Relaxed crystal structures

BaCu8As4 (I4/m), relaxed in r2SCAN+rVV10:
{"group": "I4/m", "cell": {"a": 10.396, "c": 3.9}, "sites": [["Ba", "2a", 0, 0, 0], ["Cu", "8h", 0.0166, 0.375, 0], ["Cu", "8h", 0.2152, 0.6699, 0], ["As", "8h", 0.2423, 0.4278, 0]]}

BaMo3As3 (P63/m), relaxed in r2SCAN+rVV10:
{"group": "P6_3/m", "cell": {"a": 9.05, "c": 4.437}, "sites": [["Ba", "2d", "2/3", "1/3", 0.25], ["Mo", "6h", 0.192, 0.0395, 0.25], ["As", "6h", 0.2925, 0.3663, 0.25]]}

Ba2W3As3 (P-6m2), relaxed in r2SCAN+rVV10:
{"group": "P-6m2", "cell": {"a": 9.953, "c": 4.484}, "sites": [["Ba", "3k", 0.5389, 0.4611, 0.5], ["Ba", "1c", "1/3", "2/3", 0], ["W", "3k", 0.9107, 0.0893, 0.5], ["W", "3j", 0.0908, 0.9092, 0], ["As", "3j", 0.8193, 0.1807, 0], ["As", "3k", 0.1826, 0.8174, 0.5]]}

BaTc3As3 (P63/m), relaxed in r2SCAN+rVV10:
{"group": "P6_3/m", "cell": {"a": 8.888, "c": 4.387}, "sites": [["Ba", "2d", "2/3", "1/3", 0.25], ["Tc", "6h", 0.1875, 0.036, 0.25], ["As", "6h", 0.2917, 0.3607, 0.25]]}

BaMo2As2 (P-6m2), relaxed in r2SCAN+rVV10:
{"group": "P-6m2", "cell": {"a": 10.085, "c": 4.449}, "sites": [["Ba", "3k", 0.5249, 0.4751, 0.5], ["Mo", "3k", 0.9118, 0.0882, 0.5], ["Mo", "3j", 0.0923, 0.9077, 0], ["As", "3j", 0.8222, 0.1778, 0], ["As", "3k", 0.1737, 0.8263, 0.5]]}

BaMo2As2 (Amm2), relaxed in r2SCAN+rVV10:
{"group": "Amm2", "cell": {"a": 4.479, "b": 10.052, "c": 17.152}, "sites": [["Ba", "2a", 0, 0, 0], ["Ba", "4e", 0.5, 0.2041, 0.2732], ["Mo", "2a", 0, 0, 0.6381], ["Mo", "2b", 0.5, 0, 0.4514], ["Mo", "4d", 0, 0.1317, 0.4941], ["Mo", "4e", 0.5, 0.1343, 0.5853], ["As", "2a", 0, 0, 0.3595], ["As", "2b", 0.5, 0, 0.718], ["As", "4d", 0, 0.2396, 0.131], ["As", "4e", 0.5, 0.2329, 0.9547]]}

BaTc2As2 (Amm2), relaxed in r2SCAN+rVV10:
{"group": "Amm2", "cell": {"a": 4.411, "b": 9.946, "c": 16.873}, "sites": [["Ba", "2a", 0, 0, 0], ["Ba", "4e", 0.5, 0.2001, 0.2762], ["Tc", "2a", 0, 0, 0.6367], ["Tc", "2b", 0.5, 0, 0.4541], ["Tc", "4d", 0, 0.135, 0.4991], ["Tc", "4e", 0.5, 0.1338, 0.591], ["As", "2a", 0, 0, 0.3682], ["As", "2b", 0.5, 0, 0.7198], ["As", "4d", 0, 0.2421, 0.1334], ["As", "4e", 0.5, 0.2393, 0.9612]]}

Ba2Mo3As3 (P-6m2), relaxed in PBEsol:
{"group": "P-6m2", "cell": {"a": 9.815, "c": 4.479}, "sites": [["Ba", "3k", 0.5392, 0.4608, 0.5], ["Ba", "1c", "1/3", "2/3", 0], ["Mo", "3k", 0.91, 0.09, 0.5], ["Mo", "3j", 0.0926, 0.9074, 0], ["As", "3j", 0.8205, 0.1795, 0], ["As", "3k", 0.1814, 0.8186, 0.5]]}

BaMo2As2 (R-3), relaxed in r2SCAN+rVV10:
{"group": "R-3", "cell": {"a": 17.493, "c": 4.484}, "sites": [["Ba", "9d", 0.5, 0, 0.5], ["Mo", "18f", 0.0944, 0.0113, 0.2473], ["As", "18f", 0.1607, 0.1862, 0.2662]]}

BaMo2As2 (Cm), relaxed in r2SCAN+rVV10:
{"group": "Cm", "cell": {"a": 19.888, "b": 4.484, "c": 10.032, "beta": 118.81}, "sites": [["Ba", "2a", 0.25, 0, 0.5], ["Ba", "2a", 0.7559, 0, -0.0062], ["Ba", "2a", 0.4684, 0, 0.4579], ["Mo", "2a", 0.0444, 0, 0.8858], ["Mo", "2a", 0.9182, 0, 0.9194], ["Mo", "2a", 0.0585, 0, 0.1739], ["Mo", "2a", 0.4673, 0, 0.0982], ["Mo", "2a", 0.5956, 0, 0.0749], ["Mo", "2a", 0.4543, 0, 0.8208], ["As", "2a", 0.9352, 0, 0.2001], ["As", "2a", 0.1813, 0, 0.1329], ["As", "2a", 0.9043, 0, 0.6395], ["As", "2a", 0.5793, 0, 0.7996], ["As", "2a", 0.3311, 0, 0.8611], ["As", "2a", 0.6064, 0, 0.3477]]}
